Relaxed structures from a DFT study of CH3CC adsorbed on Mo(111)

They can include metastable forms and reference structures, such as a clean host or a free molecule. Learned potentials proposed many of the starting structures, and made any amorphous part.

A slab (C3H3Mo84), relaxed in rev-vdW-DF2 with the first 42 atoms held:
90
Lattice="11.7814 0 0 -5.8907 10.203 0 0 0 25" pbc="T T F"
Mo 9.257 0.486 6
Mo 1.683 1.943 6
Mo 5.891 3.401 6
Mo -1.683 4.859 6
Mo 2.525 6.316 6
Mo 6.732 7.774 6
Mo -0.841 9.231 6
Mo 6.732 0.972 6.909
Mo -0.841 2.429 6.909
Mo 3.366 3.887 6.909
Mo 7.574 5.344 6.909
Mo 0 6.802 6.909
Mo 4.208 8.26 6.909
Mo -3.366 9.717 6.909
Mo 0 0 7.818
Mo 4.208 1.458 7.818
Mo 8.415 2.915 7.818
Mo 0.842 4.373 7.818
Mo 5.049 5.83 7.818
Mo -2.525 7.288 7.818
Mo 1.683 8.745 7.818
Mo 9.257 0.486 8.727
Mo 1.683 1.943 8.727
Mo 5.891 3.401 8.727
Mo -1.683 4.859 8.727
Mo 2.525 6.316 8.727
Mo 6.732 7.774 8.727
Mo -0.841 9.231 8.727
Mo 6.732 0.972 9.636
Mo -0.841 2.429 9.636
Mo 3.366 3.887 9.636
Mo 7.574 5.344 9.636
Mo 0 6.802 9.636
Mo 4.208 8.26 9.636
Mo -3.366 9.717 9.636
Mo 0 0 10.545
Mo 4.208 1.458 10.545
Mo 8.415 2.915 10.545
Mo 0.842 4.373 10.545
Mo 5.049 5.83 10.545
Mo -2.525 7.288 10.545
Mo 1.683 8.745 10.545
Mo 9.258 0.486 11.467
Mo 1.685 1.944 11.462
Mo 5.883 3.401 11.456
Mo -1.679 4.852 11.466
Mo 2.524 6.311 11.473
Mo 6.729 7.783 11.464
Mo -0.84 9.227 11.464
Mo 6.74 0.962 12.393
Mo -0.842 2.427 12.401
Mo 3.364 3.878 12.41
Mo 7.569 5.34 12.391
Mo -0.001 6.793 12.397
Mo 4.203 8.254 12.404
Mo -3.363 9.712 12.392
Mo 0.001 0.023 13.303
Mo 4.218 1.455 13.28
Mo 8.389 2.916 13.288
Mo 0.84 4.357 13.3
Mo 5.041 5.831 13.29
Mo -2.533 7.28 13.281
Mo 1.68 8.739 13.296
Mo 9.251 0.458 14.281
Mo 1.726 1.898 14.28
Mo 5.879 3.386 14.263
Mo -1.691 4.875 14.27
Mo 2.509 6.312 14.288
Mo 6.705 7.772 14.281
Mo -0.828 9.234 14.277
Mo 6.727 0.949 15.03
Mo 7.557 5.341 15.01
Mo -0.015 6.812 15.029
Mo 4.206 8.254 15.035
Mo -3.341 9.642 15.011
Mo -0.979 2.463 15.057
Mo 3.412 3.94 15.069
Mo -2.549 7.269 15.75
Mo 0.055 0.072 15.774
Mo 4.215 1.381 15.767
Mo 8.348 2.932 15.766
Mo 0.868 4.319 15.776
Mo 5.048 5.85 15.763
Mo 1.676 8.725 15.755
C 0.79 2.143 16.219
C 2.137 2.591 16.497
C 2.782 2.175 17.823
H 3.906 2.198 17.841
H 2.435 1.189 18.175
H 2.53 2.932 18.586

A slab (C3H3Mo84), relaxed in rev-vdW-DF2 with the first 42 atoms held:
90
Lattice="11.7814 0 0 -5.8907 10.203 0 0 0 25" pbc="T T F"
Mo 9.257 0.486 6
Mo 1.683 1.943 6
Mo 5.891 3.401 6
Mo -1.683 4.859 6
Mo 2.525 6.316 6
Mo 6.732 7.774 6
Mo -0.841 9.231 6
Mo 6.732 0.972 6.909
Mo -0.841 2.429 6.909
Mo 3.366 3.887 6.909
Mo 7.574 5.344 6.909
Mo 0 6.802 6.909
Mo 4.208 8.26 6.909
Mo -3.366 9.717 6.909
Mo 0 0 7.818
Mo 4.208 1.458 7.818
Mo 8.415 2.915 7.818
Mo 0.842 4.373 7.818
Mo 5.049 5.83 7.818
Mo -2.525 7.288 7.818
Mo 1.683 8.745 7.818
Mo 9.257 0.486 8.727
Mo 1.683 1.943 8.727
Mo 5.891 3.401 8.727
Mo -1.683 4.859 8.727
Mo 2.525 6.316 8.727
Mo 6.732 7.774 8.727
Mo -0.841 9.231 8.727
Mo 6.732 0.972 9.636
Mo -0.841 2.429 9.636
Mo 3.366 3.887 9.636
Mo 7.574 5.344 9.636
Mo 0 6.802 9.636
Mo 4.208 8.26 9.636
Mo -3.366 9.717 9.636
Mo 0 0 10.545
Mo 4.208 1.458 10.545
Mo 8.415 2.915 10.545
Mo 0.842 4.373 10.545
Mo 5.049 5.83 10.545
Mo -2.525 7.288 10.545
Mo 1.683 8.745 10.545
Mo 9.257 0.486 11.463
Mo 1.672 1.938 11.466
Mo 5.889 3.399 11.458
Mo -1.677 4.861 11.463
Mo 2.524 6.323 11.465
Mo 6.729 7.777 11.469
Mo -0.837 9.23 11.468
Mo 6.729 0.967 12.389
Mo -0.85 2.428 12.411
Mo 3.358 3.881 12.389
Mo 7.571 5.348 12.389
Mo -0.004 6.799 12.407
Mo 4.211 8.26 12.401
Mo -3.366 9.711 12.4
Mo 4.193 1.451 13.282
Mo 8.411 2.93 13.275
Mo 0.833 4.372 13.29
Mo 5.048 5.814 13.285
Mo -2.524 7.287 13.299
Mo 1.701 8.756 13.309
Mo 5.874 10.197 13.3
Mo 9.21 0.524 14.269
Mo 1.669 1.925 14.278
Mo 5.887 3.407 14.261
Mo -1.703 4.856 14.274
Mo 2.488 6.311 14.27
Mo 6.75 7.774 14.282
Mo -0.844 9.209 14.286
Mo 6.651 0.991 15.01
Mo 3.353 3.878 15.005
Mo 7.559 5.338 15.025
Mo -0.013 6.802 15.041
Mo -3.357 9.709 15.035
Mo -0.805 2.484 15.072
Mo 4.258 8.135 15.055
Mo 11.723 0.029 15.786
Mo 4.178 1.455 15.751
Mo 8.335 2.91 15.768
Mo 0.856 4.372 15.757
Mo 5.048 5.769 15.767
Mo -2.53 7.279 15.755
Mo 1.745 8.821 15.781
C 3.678 9.841 16.209
C 9.852 1.024 16.521
C 9.295 1.603 17.819
H 8.199 1.893 17.757
H 9.867 2.467 18.185
H 9.277 0.825 18.601
